Relaxed structures from a DFT study of the aqueous cleavage of the In-N bond of In(OH)2(H2O)-NHIn(OH)2(H2O) (a cluster model of InN) by H2O2 (keeping its O-O bond); 3 further explicit waters

They can include metastable forms and fragments. Learned potentials proposed many of the starting structures.

The reactants' complex (17 H, 2 In, 1 N and 11 O atoms, singlet), relaxed in B3LYP-D4 in a continuum of water:
31
pbc="F F F"
O -0.589 -0.859 3.883
In -0.424 -0.178 1.945
O 0.432 -2.284 1.482
O 1.605 0.458 1.351
N -1.681 -0.484 0.211
In -0.628 -0.479 -1.706
O 0.55 -2.188 -1.104
O 1.018 0.774 -2.068
O -1.611 -1.274 -3.345
O 1.098 2.608 -0.283
O -0.286 2.994 -0.109
O -0.943 1.884 2.095
O 2.849 -1.102 -0.413
O -1.672 1.649 -2.024
H -0.952 -0.15 4.434
H 0.456 -2.392 0.471
H 1.505 1.311 0.853
H -2.423 0.221 0.202
H -2.149 -1.391 0.3
H 0.47 -2.95 -1.695
H 1.834 0.278 -1.901
H -2.111 -0.573 -3.789
H -0.145 -2.985 1.821
H 1.054 1.903 -1.037
H 3.478 -1.744 -0.053
H -0.49 2.309 2.838
H -1.246 2.224 -1.333
H 2.101 -0.158 0.731
H -2.62 1.65 -1.82
H -0.54 2.562 0.796
H 2.061 -1.633 -0.734

The products' complex (17 H, 2 In, 1 N and 11 O atoms, singlet), relaxed in B3LYP-D4 in a continuum of water:
31
pbc="F F F"
O -2.505 -0.343 3.092
In -1.167 0.373 1.702
O -1.073 -1.767 0.907
O 1.017 0.033 1.935
N -1.574 1.017 -0.37
In 1.448 -0.987 -1.872
O 1.461 -1.726 0.088
O 3.303 -1.375 -2.673
O -0.208 -1.691 -2.914
O 2.105 1.798 -1.266
O 0.94 1.054 -1.733
O -0.874 2.402 2.262
O -2.385 -1.766 -1.428
O 1.545 2.621 1.285
H -2.769 0.384 3.677
H -0.143 -1.934 0.584
H 1.339 -0.629 1.239
H -0.665 1.143 -0.86
H -2.083 1.903 -0.404
H -2.113 0.315 -0.888
H 3.294 -1.158 -3.618
H 0.003 -2.533 -3.347
H -1.639 -1.856 0.09
H 1.838 2.09 -0.359
H -2.95 -2.508 -1.686
H -0.874 2.492 3.227
H 0.623 2.707 1.689
H 1.466 0.894 1.749
H 2.113 3.277 1.715
H 2.113 -2.431 0.218
H -1.586 -1.797 -2.04

An intermediate (17 H, 2 In, 1 N and 11 O atoms, singlet), relaxed in B3LYP-D4 in a continuum of water:
31
pbc="F F F"
O -1.498 0.516 3.187
In -0.398 0.557 1.426
O -0.468 -1.714 1.562
O 1.777 0.167 1.34
N -1.092 0.496 -0.638
In 0.526 0.808 -2.062
O 0.653 2.926 -1.146
O 0.841 -1.266 -2.534
O 0.339 1.548 -3.978
O 3.131 -0.611 -1.439
O 2.456 0.626 -1.055
O 0.185 2.609 1.353
O -0.422 -2.839 -0.847
O -2.818 -1.78 2.972
H -1.861 1.394 3.378
H -0.448 -2.16 0.665
H 1.991 -0.763 1.521
H -1.8 1.226 -0.765
H -1.557 -0.394 -0.836
H 0.491 2.881 -0.129
H 0.774 -1.447 -3.482
H 0.185 2.504 -3.938
H -1.319 -1.964 2
H 2.397 -1.089 -1.923
H 0.064 -2.275 -1.526
H -0.535 3.181 1.659
H -2.455 -0.873 3.178
H 2.11 0.359 0.369
H -2.798 -2.264 3.812
H 1.523 3.337 -1.269
H 0.026 -3.698 -0.856

A reactant or product on its own (5 H, 1 In and 5 O atoms, singlet), relaxed in B3LYP-D4 in a continuum of water:
11
pbc="F F F"
O 0.709 1.813 1.222
O 0.115 1.844 -0.108
In -0.384 -0.121 -0.693
O 0.273 -0.723 -2.525
O -2.183 -0.794 -0.008
O 1.075 -0.849 0.855
H -0.044 2.027 1.802
H 1.096 -0.253 -2.735
H -2.571 -1.398 -0.66
H 0.719 -1.52 1.464
H 1.195 -0.027 1.386
